Relaxed point defects in Ta2W2O11 (R-3m)

Each is one defect in a periodic cell, named by the atoms that it adds and removes. Nearby atoms may have rearranged, and its site needn't be the most stable one. Unless it was free, the lattice is the bulk crystal's, which may come from another functional.

One O vacancy (O43Ta8W8, charge +2), loosely relaxed in r2SCAN+rVV10:
59
Lattice="-5.644 -3.2586 8.3274 0 6.5172 8.3274 -5.644 3.2586 -8.3274" pbc="T T T"
Ta -5.713 3.081 -5.188
O -4.416 4.147 -4.326
O -6.99 5.658 -2.026
O -1.471 0.841 -1.795
O -7.191 0.897 -1.791
O -8.352 3.412 -1.834
O -9.949 0.682 -1.737
O -4.308 0.975 -1.479
W -5.523 6.455 -1.359
W -2.754 1.902 -1.221
W -8.664 1.79 -1.08
O -5.304 3.44 -0.328
O -2.08 2.741 0.293
O -5.604 6.451 0.37
O -8.309 1.64 0.595
W -5.626 3.343 1.37
O -5.514 1.606 1.811
O -7.198 4.123 1.847
O -2.807 6.322 2.102
O -4.306 4.185 2.257
Ta -5.66 0.007 3.125
Ta -8.432 5.031 3.172
Ta -3.011 5.002 3.579
O -7.216 0.879 3.763
O -1.556 0.617 4.041
O -8.696 3.354 3.984
O -2.624 3.211 4.054
O -4.33 0.866 4.204
O -1.382 5.705 4.25
O -5.722 -1.519 4.285
O -7.034 5.689 4.302
O -5.625 8.074 4.284
O -4.224 5.678 4.743
Ta -8.582 1.688 4.822
Ta -2.783 1.584 5.095
Ta -5.793 6.579 5.558
O -6.954 2.475 5.847
O -8.427 -0.061 5.934
O -9.679 2.335 6.375
O -4.211 2.535 6.359
O -11.221 4.897 6.385
O -5.824 4.909 6.836
W -5.773 3.08 6.992
O -2.925 4.904 7.791
O -4.816 -0.411 7.89
O -8.459 4.53 7.955
O -6.13 2.133 8.492
W -5.746 0.001 9.307
W -2.818 4.87 9.503
W -8.458 4.715 9.67
O -1.303 5.713 10.02
O -2.873 3.156 10.063
O -6.927 5.532 10.125
O -5.795 -1.512 10.215
O -9.899 5.664 10.221
O -4.225 5.733 10.211
O -4.625 0.915 10.33
O -4.187 2.681 12.448
Ta -5.591 3.306 13.528

One O vacancy (O43Ta8W8, charge +3, atomic moments summing to 0.8 μB), loosely relaxed in r2SCAN+rVV10:
59
Lattice="-5.644 -3.2586 8.3274 0 6.5172 8.3274 -5.644 3.2586 -8.3274" pbc="T T T"
Ta -5.687 2.996 -5.138
O -4.446 4.195 -4.373
O -6.994 5.643 -2.013
O -1.516 0.853 -1.829
O -8.375 3.393 -1.838
O -7.172 0.856 -1.727
O -4.34 0.943 -1.457
W -5.526 6.457 -1.369
W -2.801 1.906 -1.28
W -8.661 1.763 -1.101
O -5.235 3.428 -0.32
O -2.108 2.793 0.22
O -5.603 6.461 0.358
O -8.417 1.691 0.598
W -5.597 3.339 1.372
O -5.513 1.603 1.809
O -7.165 4.138 1.858
O -2.793 6.299 2.105
O -4.286 4.174 2.273
Ta -5.661 0.016 3.147
Ta -8.308 5.082 3.212
Ta -2.992 4.99 3.593
O -7.217 0.901 3.773
O -8.754 3.38 3.907
O -1.543 0.594 4.041
O -2.608 3.198 4.059
O -4.333 0.883 4.217
O -5.723 -1.517 4.293
O -5.595 8.047 4.348
O -6.956 5.666 4.352
Ta -8.614 1.728 4.777
O -4.187 5.672 4.785
Ta -2.758 1.567 5.083
Ta -5.729 6.548 5.654
O -8.504 -0.084 5.861
O -6.972 2.485 5.866
O -9.673 2.343 6.353
O -4.23 2.531 6.383
O -11.229 4.896 6.375
O -9.97 7.19 6.602
O -5.799 4.887 6.872
W -5.782 3.061 7.012
O -4.922 -0.394 7.755
O -2.937 4.933 7.827
O -8.424 4.503 7.976
O -6.113 2.058 8.523
W -5.904 0.005 9.116
W -2.796 4.888 9.535
W -8.436 4.697 9.689
O -1.273 5.742 10.036
O -2.856 3.163 10.092
O -6.911 5.522 10.143
O -5.777 -1.395 10.15
O -4.195 5.743 10.249
O -4.778 0.976 10.32
O -9.881 5.633 10.268
O -4.124 2.7 12.454
O -6.994 2.432 12.556
Ta -5.56 3.29 13.494

One Ta vacancy (O44Ta7W8, charge -5), loosely relaxed in r2SCAN+rVV10:
59
Lattice="-5.644 -3.2586 8.3274 0 6.5172 8.3274 -5.644 3.2586 -8.3274" pbc="T T T"
O -4.271 0.801 -1.851
O -8.443 3.296 -1.861
O -7.076 5.671 -1.862
O -7.007 0.778 -1.817
O -2.82 3.309 -1.842
O -4.178 5.68 -1.833
O -9.927 0.786 -1.739
O -1.356 0.781 -1.73
O -5.647 8.209 -1.733
W -8.427 1.648 -1.198
W -2.852 1.653 -1.201
W -5.636 6.477 -1.202
O -5.645 3.26 -0.45
O -3.011 1.741 0.523
O -8.285 1.752 0.526
O -5.647 6.295 0.521
W -5.643 3.262 1.291
O -4.28 -0.745 1.926
O -5.637 1.594 1.926
O -7.085 4.1 1.928
O -4.196 4.096 1.92
O -1.49 4.086 1.938
Ta -5.645 -0.03 3.208
Ta -8.493 4.902 3.209
Ta -2.801 4.906 3.212
O -1.493 0.873 4.092
O -9.843 0.848 4.156
O -7.044 0.786 4.162
O -4.281 0.801 4.2
O -8.475 3.288 4.17
O -2.854 3.309 4.201
O -7.097 5.687 4.195
O -4.209 5.711 4.165
O -5.689 8.095 4.155
O -5.65 -1.651 4.269
O -9.901 5.708 4.271
O -1.4 5.713 4.279
Ta -8.563 1.574 5.069
Ta -2.734 1.58 5.068
Ta -5.651 6.629 5.076
O -7.071 2.427 6.444
O -4.184 2.418 6.493
O -5.628 4.918 6.459
W -5.635 3.255 7.097
O -5.656 0.266 7.742
O -8.254 4.758 7.73
O -3.053 4.757 7.745
O -5.658 3.263 8.869
W -5.644 0.097 9.489
W -8.365 4.83 9.48
W -2.901 4.839 9.49
O -5.627 -1.583 9.785
O -9.816 5.666 9.813
O -1.44 5.671 9.781
O -4.153 0.853 10.234
O -8.462 3.165 10.232
O -2.799 3.174 10.242
O -6.968 5.754 10.219
Ta -5.644 3.259 13.608

One Ta vacancy (O44Ta7W8, charge -4, atomic moments summing to 0.9 μB), loosely relaxed in r2SCAN+rVV10:
59
Lattice="-5.644 -3.2586 8.3274 0 6.5172 8.3274 -5.644 3.2586 -8.3274" pbc="T T T"
O -5.924 1.843 -4.066
O -7.13 3.802 -4.064
O -4.256 0.931 -1.988
O -6.942 5.623 -1.934
O -7.002 0.791 -1.833
O -1.387 0.777 -1.765
O -8.464 3.282 -1.788
O -9.941 0.761 -1.734
O -5.662 8.194 -1.745
W -8.443 1.609 -1.176
W -2.84 1.71 -1.232
W -5.564 6.476 -1.182
O -5.594 3.267 -0.432
O -8.306 1.675 0.55
O -3.041 1.681 0.487
O -5.684 6.3 0.533
W -5.655 3.242 1.306
O -4.263 -0.753 1.945
O -5.662 1.564 1.918
O -7.117 4.082 1.899
O -9.819 3.996 2.011
O -1.492 4.022 1.969
O -4.228 4.059 2.004
Ta -5.649 -0.019 3.238
Ta -8.497 4.907 3.189
Ta -2.791 4.901 3.204
O -7.076 5.864 4.014
O -4.203 5.892 4.055
O -7.003 0.816 4.221
O -4.23 0.83 4.176
O -2.782 3.263 4.214
O -5.622 -1.636 4.294
O -9.804 1.034 4.287
O -8.333 3.398 4.28
O -9.891 5.725 4.251
O -1.405 5.713 4.266
Ta -5.682 6.724 5.004
Ta -2.731 1.546 5.124
Ta -8.46 1.676 5.177
O -5.708 5.042 6.22
O -6.826 2.545 6.429
O -4.092 2.314 6.479
O -8.356 0.15 6.572
O -9.649 2.51 6.65
W -5.418 3.439 7.035
O -3.55 4.594 7.587
O -5.629 0.067 7.845
O -8.336 4.921 7.789
O -5.656 3.443 8.783
W -3.114 4.74 9.315
O -1.595 5.522 9.287
W -8.352 4.794 9.536
W -5.656 -0.054 9.59
O -5.703 -1.722 9.959
O -8.361 3.057 10.13
O -2.914 3.123 10.111
O -9.816 5.504 10.057
O -6.969 5.721 10.301
Ta -5.641 3.255 13.608

One W vacancy (O44Ta8W7, charge -6), loosely relaxed in r2SCAN+rVV10:
59
Lattice="-5.644 -3.2586 8.3274 0 6.5172 8.3274 -5.644 3.2586 -8.3274" pbc="T T T"
Ta -5.654 3.3 -5.025
O -5.756 1.631 -4.13
O -7.056 4.102 -4.028
O -4.264 4.054 -3.967
O -4.285 0.893 -1.925
O -6.992 0.768 -1.835
O -8.456 3.257 -1.803
O -2.861 3.413 -1.649
W -8.533 1.538 -1.27
W -2.762 1.641 -1.306
W -5.585 6.253 -1.137
O -5.491 4.536 -0.844
O -2.591 1.355 0.404
O -8.762 1.479 0.453
O -5.492 6.975 0.473
O -7.205 4.195 1.581
O -2.958 6.374 1.702
O -4.231 3.967 1.834
O -1.273 -0.631 1.884
O -9.941 -0.705 2.029
O -5.833 1.169 1.97
O -8.334 6.59 1.981
O -4.127 -0.789 2.094
O -11.236 1.673 2.106
Ta -8.22 4.711 2.897
Ta -3.087 4.711 2.915
Ta -5.668 0.033 3.309
O -8.253 3.046 3.927
O -9.858 5.423 3.967
O -2.938 3.198 4.146
O -4.251 5.755 4.135
O -6.993 5.591 4.187
O -4.275 0.825 4.405
O -7.056 0.636 4.51
Ta -5.651 6.48 5.139
Ta -8.456 1.711 5.235
Ta -2.824 1.714 5.285
O -0.079 4.774 6.231
O -1.442 7.333 6.183
O -9.545 2.88 6.312
O -9.879 7.207 6.286
O -7.015 2.504 6.52
O -1.689 2.697 6.485
O -5.553 5.009 6.522
O -4.223 2.365 6.669
W -5.606 3.346 7.203
O -5.689 -0.243 7.803
O -3.051 4.911 7.93
O -8.262 5.091 7.946
O -5.695 3.315 8.933
W -5.648 -0.033 9.535
W -8.569 4.858 9.648
W -2.743 4.981 9.649
O -7.141 0.798 10.022
O -4.217 0.921 9.984
O -7.184 5.467 10.536
O -7.069 2.319 12.21
O -5.513 4.675 12.392
Ta -5.637 2.926 13.209

One W vacancy (O44Ta8W7, charge -5, atomic moments summing to 0.8 μB), loosely relaxed in r2SCAN+rVV10:
59
Lattice="-5.644 -3.2586 8.3274 0 6.5172 8.3274 -5.644 3.2586 -8.3274" pbc="T T T"
Ta -5.636 3.171 -5.244
O -4.249 3.995 -4.197
O -6.966 5.606 -2.011
O -2.807 3.244 -1.866
O -4.357 5.526 -1.911
O -8.378 3.244 -1.804
O -5.64 8.154 -1.813
O -6.822 0.819 -1.746
W -8.432 1.514 -1.32
W -2.727 1.538 -1.306
W -5.67 6.628 -0.94
O -6.987 6.857 0.273
O -4.385 6.931 0.284
O -8.73 1.435 0.386
O -2.754 1.492 0.42
O -3.992 4.11 1.586
O -9.699 3.955 1.692
O -5.483 1.205 1.81
O -7.025 4.198 1.959
Ta -3.034 4.694 2.923
Ta -8.307 4.77 3.013
Ta -5.662 -0.015 3.301
O -4.428 5.65 3.944
O -1.436 0.757 4.066
O -2.994 3.128 4.121
O -5.718 8.112 4.136
O -8.469 3.181 4.183
O -7.051 0.826 4.265
O -1.62 5.571 4.308
O -7.231 5.781 4.306
O -4.251 0.663 4.403
Ta -5.661 6.446 5.095
Ta -2.722 1.616 5.19
Ta -8.616 1.655 5.235
O -9.743 7.185 6.152
O -5.593 4.873 6.336
O -4.159 7.254 6.268
O -6.862 -2.496 6.481
O -7.125 2.392 6.501
O -4.193 2.355 6.516
W -5.646 3.231 7.081
O -5.779 0.002 7.824
O -7.866 4.962 7.915
O -3.345 5.062 7.884
O -5.61 3.206 8.812
W -8.456 4.73 9.548
W -2.828 4.792 9.53
W -5.583 -0.078 9.555
O -5.609 -1.777 10.124
O -1.387 5.745 10.125
O -9.909 5.682 10.207
O -8.117 3.12 10.269
O -6.918 0.736 10.395
O -3.131 3.214 10.372
O -4.147 5.705 10.399
O -7.212 5.654 10.466
O -4.469 2.054 12.366
O -5.672 4.685 12.358
Ta -5.713 3.04 13.269

One interstitial O atom (O45Ta8W8, charge -2), loosely relaxed in r2SCAN+rVV10:
61
Lattice="-5.644 -3.2586 8.3274 0 6.5172 8.3274 -5.644 3.2586 -8.3274" pbc="T T T"
Ta -5.645 3.154 -5.182
O -4.273 4.034 -4.199
O -7.114 3.988 -4.131
O -2.838 3.275 -1.976
O -4.229 5.696 -2.007
O -1.407 0.751 -1.885
O -7.026 0.905 -1.869
O -5.652 8.185 -1.933
O -4.327 0.776 -1.782
O -7.187 5.643 -1.822
W -2.834 1.63 -1.266
W -5.684 6.504 -1.324
W -8.401 1.546 -0.978
O -5.33 3.562 -0.466
O -8.83 0.119 0.079
O -7.61 2.433 0.366
O -5.579 6.595 0.403
O -2.752 1.682 0.463
W -5.76 3.28 1.193
O -5.585 1.552 1.764
O -7.031 4.371 1.933
O -4.453 8.81 1.917
O -0.055 1.612 1.966
O -4.344 4.011 2.052
O -2.94 6.591 2.083
Ta -5.676 0.034 3.07
Ta -8.471 4.903 3.165
Ta -2.837 4.845 3.27
O -7.133 0.828 3.999
O -4.295 0.811 4.093
O -8.457 3.247 4.109
O -2.79 3.218 4.21
O -1.445 5.683 4.207
O -5.692 8.104 4.23
O -4.301 5.633 4.28
O -7.155 5.712 4.299
Ta -8.492 1.611 5.086
Ta -2.865 1.47 5.217
Ta -5.672 6.472 5.225
O -4.296 -2.308 6.275
O -4.355 2.511 6.336
O -3.036 -0.015 6.415
O -7.105 2.24 6.366
O -5.722 4.993 6.606
W -5.793 3.247 7.101
O -2.792 4.857 7.809
O -5.658 -0.105 7.912
O -8 4.199 7.905
O -5.556 2.994 8.801
W -8.491 4.876 9.457
W -2.873 4.891 9.539
W -5.725 0.019 9.636
O -4.37 5.719 10.057
O -4.211 0.791 10.228
O -7.204 0.908 10.158
O -2.885 3.237 10.219
O -7.05 5.634 10.176
O -1.47 5.775 10.206
O -4.287 2.435 12.44
O -5.721 4.902 12.381
Ta -5.578 3.362 13.492

One interstitial O atom (O45Ta8W8, charge -1, atomic moments summing to 0.8 μB), loosely relaxed in r2SCAN+rVV10:
61
Lattice="-5.644 -3.2586 8.3274 0 6.5172 8.3274 -5.644 3.2586 -8.3274" pbc="T T T"
Ta -5.658 3.181 -5.143
O -6.982 4.002 -4.023
O -4.283 5.65 -2.09
O -1.441 0.777 -1.973
O -7.109 0.862 -1.972
O -2.826 3.31 -1.909
O -5.696 8.194 -1.874
O -4.358 0.788 -1.779
W -2.848 1.633 -1.273
W -5.688 6.487 -1.318
W -8.462 1.602 -1.136
O -5.34 3.442 -0.467
O -7.639 2.431 0.347
O -8.815 0.53 0.374
O -5.603 6.467 0.406
O -2.726 1.64 0.453
W -5.745 3.261 1.209
O -4.576 8.792 1.801
O -5.615 1.568 1.851
O -7.043 4.366 1.869
O -1.541 -0.722 1.998
O -0.064 1.614 2.002
O -4.327 4.029 2.042
O -2.93 6.586 2.075
Ta -5.665 -0.019 3.09
Ta -2.834 4.847 3.188
Ta -8.443 4.874 3.161
O -9.777 0.684 4.043
O -4.161 0.735 4.024
O -8.398 3.189 4.057
O -2.733 3.189 4.126
O -1.395 5.637 4.145
O -6.989 0.801 4.177
O -9.882 5.618 4.192
O -7.079 5.663 4.248
O -5.616 8.076 4.193
O -4.229 5.588 4.315
Ta -2.843 1.537 5.148
Ta -8.469 1.594 5.096
Ta -5.632 6.46 5.199
O -4.29 -2.41 6.344
O -4.309 2.465 6.274
O -3.016 0.014 6.411
O -7.174 2.391 6.442
O -1.559 2.403 6.506
O -5.757 4.995 6.611
W -5.718 3.245 7.052
O -2.755 4.846 7.849
O -5.597 -0.117 7.904
O -8.468 4.5 7.886
O -5.594 3.075 8.769
W -5.709 0.003 9.626
W -8.591 4.932 9.559
W -2.895 4.892 9.574
O -4.426 5.711 9.997
O -7.2 0.916 10.089
O -4.226 0.804 10.24
O -7.092 5.692 10.24
O -2.922 3.243 10.274
O -5.621 4.837 12.387
Ta -5.613 3.264 13.464

One interstitial Ta atom (O44Ta9W8, charge +5), loosely relaxed in r2SCAN+rVV10:
61
Lattice="-5.644 -3.2586 8.3274 0 6.5172 8.3274 -5.644 3.2586 -8.3274" pbc="T T T"
Ta -5.641 3.259 -5.102
O -7.008 0.8 -1.905
O -4.279 0.811 -1.92
O -8.449 3.305 -1.905
O -2.838 3.302 -1.927
O -7.079 5.669 -1.92
O -4.2 5.669 -1.922
O -10.001 0.744 -1.35
O -1.281 0.742 -1.349
O -5.64 8.297 -1.346
W -8.345 1.698 -1.177
W -2.935 1.699 -1.188
W -5.639 6.386 -1.186
O -5.645 3.251 -0.447
O -8.126 1.823 0.519
O -3.161 1.833 0.505
O -5.637 6.115 0.506
W -5.645 3.255 1.28
O -5.635 1.569 1.926
O -7.103 4.107 1.922
O -4.184 4.098 1.923
Ta -5.641 0.049 3.18
Ta -8.42 4.863 3.173
Ta -2.871 4.858 3.179
O -9.857 0.823 4.018
O -1.419 0.827 4.021
O -5.634 8.126 4.013
O -7.064 0.794 4.159
O -4.21 0.776 4.166
O -8.495 3.26 4.155
O -2.796 3.253 4.162
O -7.078 5.736 4.165
O -4.224 5.719 4.167
O -5.654 -1.615 4.309
O -9.87 5.685 4.302
O -1.431 5.689 4.309
Ta -8.417 1.659 5.143
Ta -2.866 1.654 5.149
Ta -5.645 6.465 5.148
O -7.098 2.418 6.395
O -4.183 2.406 6.404
O -5.65 4.948 6.403
W -5.64 3.26 7.044
O -5.654 0.38 7.814
O -8.119 4.681 7.819
O -3.173 4.688 7.81
Ta -5.64 -3.251 8.325
O -5.646 3.248 8.771
W -5.646 0.135 9.51
W -8.349 4.819 9.511
W -2.939 4.822 9.503
O -5.642 -1.778 9.682
O -10.004 5.778 9.668
O -1.283 5.779 9.665
O -7.084 0.853 10.245
O -4.203 0.859 10.232
O -2.824 3.217 10.234
O -7.007 5.705 10.245
O -4.276 5.715 10.236
O -8.453 3.217 10.252
Ta -5.646 3.254 13.428

One interstitial Ta atom (O44Ta9W8, charge +4, atomic moments summing to 0.8 μB), loosely relaxed in r2SCAN+rVV10:
61
Lattice="-5.644 -3.2586 8.3274 0 6.5172 8.3274 -5.644 3.2586 -8.3274" pbc="T T T"
Ta -5.655 3.253 -5.129
O -7.004 0.791 -1.906
O -4.274 0.809 -1.929
O -8.454 3.304 -1.91
O -2.834 3.306 -1.938
O -7.075 5.669 -1.926
O -4.189 5.663 -1.926
O -9.986 0.747 -1.455
O -1.285 0.77 -1.402
O -5.613 8.276 -1.405
W -8.366 1.681 -1.195
W -2.923 1.694 -1.199
W -5.633 6.397 -1.195
O -5.64 3.258 -0.444
O -8.166 1.797 0.508
O -3.135 1.823 0.501
O -5.629 6.154 0.505
W -5.644 3.261 1.285
O -5.637 1.577 1.93
O -7.107 4.11 1.914
O -4.188 4.101 1.939
Ta -5.639 0.043 3.178
Ta -8.429 4.868 3.172
Ta -2.855 4.866 3.193
O -9.863 0.821 4.004
O -1.42 0.824 4.032
O -5.639 8.128 4.023
O -8.491 3.258 4.147
O -7.064 0.796 4.152
O -4.215 0.783 4.167
O -2.8 3.253 4.171
O -7.073 5.727 4.163
O -4.224 5.715 4.173
O -5.65 -1.616 4.298
O -9.869 5.689 4.292
O -1.424 5.691 4.324
Ta -8.432 1.649 5.131
Ta -5.647 6.473 5.146
Ta -2.858 1.646 5.152
O -7.094 2.419 6.377
O -4.179 2.407 6.41
O -5.646 4.944 6.401
W -5.641 3.257 7.039
O -5.661 0.353 7.817
O -8.15 4.688 7.824
O -3.123 4.715 7.818
Ta -5.642 -3.256 8.326
O -5.649 3.249 8.768
W -5.652 0.121 9.519
W -8.362 4.822 9.523
W -2.918 4.836 9.52
O -5.67 -1.758 9.735
O -10 5.747 9.724
O -1.299 5.773 9.775
O -4.208 0.854 10.241
O -2.826 3.216 10.24
O -7.01 5.709 10.25
O -4.281 5.726 10.231
O -7.095 0.855 10.25
O -8.452 3.214 10.267
Ta -5.632 3.262 13.454

One interstitial W atom (O44Ta8W9, charge +6), loosely relaxed in r2SCAN+rVV10:
61
Lattice="-5.644 -3.2586 8.3274 0 6.5172 8.3274 -5.644 3.2586 -8.3274" pbc="T T T"
Ta -5.64 3.261 -5.085
O -7.008 0.798 -1.895
O -4.281 0.811 -1.908
O -8.451 3.304 -1.895
O -2.841 3.301 -1.918
O -7.08 5.664 -1.909
O -4.201 5.665 -1.914
O -1.271 0.737 -1.251
O -5.64 8.308 -1.255
O -10.009 0.74 -1.243
W -2.959 1.712 -1.164
W -5.639 6.359 -1.164
W -8.32 1.711 -1.148
O -5.646 3.253 -0.451
O -8.062 1.86 0.537
O -3.218 1.867 0.52
O -5.635 6.055 0.52
W -5.647 3.254 1.277
O -5.635 1.571 1.933
O -7.1 4.107 1.929
O -4.188 4.097 1.929
Ta -5.641 0.06 3.176
Ta -8.411 4.858 3.171
Ta -2.884 4.852 3.176
O -9.855 0.826 4.009
O -1.417 0.83 4.016
O -5.633 8.129 4.01
O -7.067 0.784 4.162
O -4.203 0.764 4.164
O -8.503 3.261 4.158
O -2.786 3.253 4.163
O -7.084 5.749 4.163
O -4.219 5.73 4.165
O -5.655 -1.615 4.314
O -9.87 5.684 4.307
O -1.433 5.689 4.313
Ta -8.405 1.665 5.146
Ta -2.876 1.658 5.154
Ta -5.646 6.455 5.15
O -7.098 2.418 6.392
O -4.187 2.408 6.396
O -5.649 4.944 6.393
W -5.641 3.26 7.047
O -5.657 0.456 7.802
O -8.058 4.646 7.804
O -3.225 4.657 7.79
W -5.642 -3.257 8.325
O -5.641 3.255 8.775
W -5.646 0.16 9.486
W -8.327 4.804 9.486
W -2.963 4.806 9.475
O -5.643 -1.791 9.58
O -10.013 5.778 9.569
O -1.275 5.781 9.568
O -7.083 0.851 10.24
O -4.204 0.858 10.226
O -8.449 3.214 10.242
O -2.828 3.214 10.221
O -7.008 5.705 10.237
O -4.278 5.714 10.223
Ta -5.648 3.253 13.409

One interstitial W atom (O44Ta8W9, charge +5, atomic moments summing to 1 μB), loosely relaxed in r2SCAN+rVV10:
61
Lattice="-5.644 -3.2586 8.3274 0 6.5172 8.3274 -5.644 3.2586 -8.3274" pbc="T T T"
Ta -5.683 3.258 -5.117
O -7.016 0.796 -1.91
O -4.276 0.805 -1.91
O -8.473 3.3 -1.894
O -2.846 3.296 -1.939
O -7.093 5.672 -1.896
O -4.212 5.661 -1.945
O -10.011 0.714 -1.383
O -1.27 0.759 -1.275
O -5.603 8.296 -1.331
W -8.364 1.684 -1.181
W -2.946 1.707 -1.172
W -5.638 6.383 -1.181
O -5.627 3.263 -0.439
W -11.285 0 -0.001
O -8.149 1.798 0.515
O -3.191 1.863 0.516
O -5.612 6.114 0.511
W -5.62 3.261 1.288
O -5.637 1.573 1.931
O -7.091 4.103 1.91
O -4.171 4.109 1.952
Ta -5.638 0.048 3.177
Ta -8.409 4.858 3.155
Ta -2.848 4.868 3.209
O -9.869 0.824 3.967
O -1.431 0.828 4.044
O -5.648 8.13 4.008
O -7.075 0.776 4.147
O -8.494 3.256 4.136
O -4.22 0.786 4.174
O -2.797 3.259 4.187
O -7.068 5.727 4.155
O -4.213 5.738 4.173
O -5.641 -1.616 4.315
O -9.857 5.687 4.282
O -1.419 5.69 4.357
Ta -8.439 1.646 5.114
Ta -5.648 6.467 5.147
Ta -2.879 1.658 5.171
O -7.115 2.408 6.367
O -4.195 2.413 6.417
O -5.647 4.944 6.395
W -5.667 3.255 7.036
O -5.676 0.403 7.812
O -8.095 4.649 7.805
O -3.132 4.717 7.812
O -5.664 3.252 8.764
W -5.648 0.134 9.504
W -8.336 4.807 9.494
W -2.919 4.833 9.508
O -10.012 5.756 9.596
O -5.68 -1.779 9.654
O -1.272 5.803 9.709
O -4.194 0.846 10.218
O -2.812 3.218 10.223
O -7.007 5.71 10.23
O -4.268 5.722 10.234
O -7.075 0.852 10.27
O -8.438 3.219 10.263
Ta -5.606 3.257 13.441

O in place of one W atom (O45Ta8W7, charge +2, atomic moments summing to 1.7 μB), loosely relaxed in r2SCAN+rVV10:
60
Lattice="-5.644 -3.2586 8.3274 0 6.5172 8.3274 -5.644 3.2586 -8.3274" pbc="T T T"
Ta -5.661 3.253 -5.186
O -5.68 1.644 -4.172
O -4.354 0.818 -1.888
O -2.922 3.355 -1.948
O -1.414 0.843 -1.804
O -8.232 3.296 -1.809
O -5.639 8.318 -1.633
W -8.429 1.571 -1.303
W -2.921 1.699 -1.264
W -5.61 6.541 -1.313
O -8.471 1.48 0.419
O -5.677 6.423 0.397
O -2.956 1.758 0.458
O -6.471 3.569 0.733
O -7.168 4.511 1.085
O -3.437 5.23 1.477
O -11.148 1.431 1.712
O -5.442 1.679 1.772
O -9.649 4.039 1.812
O -4.262 -0.649 1.883
O -5.793 2.798 2.175
Ta -5.641 -0.205 3.265
Ta -2.763 4.734 3.287
Ta -8.623 4.98 3.26
O -7.075 0.77 4.029
O -1.471 0.817 4.043
O -8.345 3.249 4.013
O -7.014 5.675 3.998
O -9.926 0.882 4.118
O -3.167 3.086 4.05
O -4.185 5.743 4.072
O -4.29 0.582 4.337
O -9.946 5.595 4.342
O -1.448 5.528 4.383
Ta -8.445 1.655 5.056
Ta -5.627 6.476 5.061
Ta -2.845 1.527 5.182
O -1.387 2.496 6.233
O -4.327 -2.317 6.343
O -7.033 2.368 6.328
O -5.582 4.854 6.28
O -9.755 2.53 6.365
O -7.048 7.152 6.382
O -4.092 2.308 6.554
W -5.594 3.211 6.996
O -8.576 4.981 7.831
O -5.735 0.086 7.921
O -2.883 4.866 7.866
O -5.729 3.347 8.717
W -8.371 4.89 9.535
W -5.524 -0.079 9.627
W -2.852 4.918 9.59
O -8.175 3.079 10.124
O -1.319 5.682 10.116
O -6.923 5.794 10.057
O -2.957 3.255 10.279
O -9.805 5.57 10.31
O -6.883 0.658 10.527
O -5.805 4.691 12.407
Ta -5.768 3.214 13.695

O in place of one W atom (O45Ta8W7, charge -2), loosely relaxed in r2SCAN+rVV10:
60
Lattice="-5.644 -3.2586 8.3274 0 6.5172 8.3274 -5.644 3.2586 -8.3274" pbc="T T T"
Ta -5.638 3.307 -5.115
O -5.587 1.728 -4.064
O -7.034 4.13 -4.105
O -7.056 0.797 -1.877
O -4.308 0.815 -1.777
O -7.113 5.54 -1.679
O -4.194 5.48 -1.684
W -8.555 1.592 -1.283
W -2.752 1.581 -1.3
W -5.633 6.493 -1.288
O -5.753 2.798 -0.128
O -2.674 1.683 0.43
O -5.63 6.889 0.391
O -8.573 1.608 0.454
O -5.679 2.474 1.07
O -5.676 1.132 1.254
O -8.36 6.376 1.706
O -2.938 6.442 1.774
O -9.932 -0.756 1.931
O -7.183 3.839 2.103
O -4.204 3.953 2.108
Ta -3.001 4.804 3.045
Ta -8.295 4.798 3.051
Ta -5.648 0.056 3.278
O -7.035 1.134 4.027
O -4.226 1.079 4.034
O -6.999 5.8 4.122
O -9.873 0.931 4.153
O -4.185 5.803 4.24
O -5.673 -1.355 4.436
O -8.64 3.435 4.447
O -2.625 3.375 4.361
Ta -8.469 1.728 5.177
Ta -2.807 1.713 5.184
Ta -5.633 6.55 5.159
O -11.26 4.737 6.064
O -8.34 -0.041 6.252
O -2.958 0.003 6.339
O -5.68 4.946 6.445
O -7.11 2.397 6.544
O -4.192 2.441 6.494
O -1.378 7.127 6.457
O -9.972 7.187 6.504
W -5.652 3.286 7.103
O -5.604 0.048 7.858
O -8.391 4.978 7.91
O -2.877 5.014 7.93
O -5.62 3.344 8.834
W -5.675 -0.008 9.594
W -8.482 4.896 9.64
W -2.829 4.856 9.655
O -5.691 -1.711 10.196
O -7.122 0.861 10.161
O -4.265 0.828 10.293
O -1.397 5.703 10.334
O -7.032 5.648 10.406
O -4.281 5.629 10.401
O -7.005 2.66 12.241
O -4.188 2.74 12.294
Ta -5.634 3.219 13.289

O in place of one W atom (O45Ta8W7, charge -4), loosely relaxed in r2SCAN+rVV10:
60
Lattice="-5.644 -3.2586 8.3274 0 6.5172 8.3274 -5.644 3.2586 -8.3274" pbc="T T T"
Ta -5.58 3.31 -5.129
O -5.615 1.674 -4.138
O -6.873 4.207 -4.037
O -8.404 3.188 -2.011
O -4.255 0.865 -1.857
O -3.011 3.495 -1.718
O -7.045 5.567 -1.602
W -2.763 1.732 -1.353
W -5.625 6.65 -1.306
W -8.478 1.625 -1.147
O -6.825 1.485 -0.006
O -2.536 1.421 0.339
O -9.352 2.104 0.355
O -5.214 6.79 0.369
O -6.811 2.288 1.211
O -7.299 4.715 1.46
O -4.382 -0.492 1.664
O -0.028 1.447 1.841
O -4.269 8.905 1.938
O -1.417 -0.749 2.036
O -4.066 3.893 2.072
O -6.046 1.583 2.157
Ta -8.235 4.844 2.928
Ta -2.904 4.755 3.05
Ta -5.553 0.102 3.233
O -8.15 3.096 3.902
O -9.719 0.799 4.112
O -4.074 0.971 4.107
O -6.845 5.586 4.063
O -4.099 5.812 4.184
O -9.752 5.501 4.267
O -2.639 3.373 4.465
O -6.887 0.638 4.552
Ta -8.35 1.689 5.119
Ta -5.629 6.526 5.128
Ta -2.712 1.696 5.245
O -7.016 -2.203 6.094
O -9.873 2.677 6.144
O -7.14 7.15 6.223
O -5.457 4.9 6.432
O -0.238 5.041 6.393
O -9.853 7.244 6.433
O -4.176 2.304 6.548
O -7.164 2.596 6.512
W -5.597 3.261 7.111
O -5.881 0.321 7.856
O -2.707 4.681 7.994
O -8.234 5.126 7.981
O -5.597 3.413 8.834
W -5.503 -0.091 9.514
W -8.434 4.803 9.677
W -2.904 5.029 9.687
O -8.369 3.044 10.006
O -4.254 0.962 10.233
O -6.929 0.585 10.377
O -3.087 3.526 10.592
O -7.1 5.597 10.558
O -6.885 2.591 12.238
O -5.225 4.922 12.361
Ta -5.504 3.227 13.254
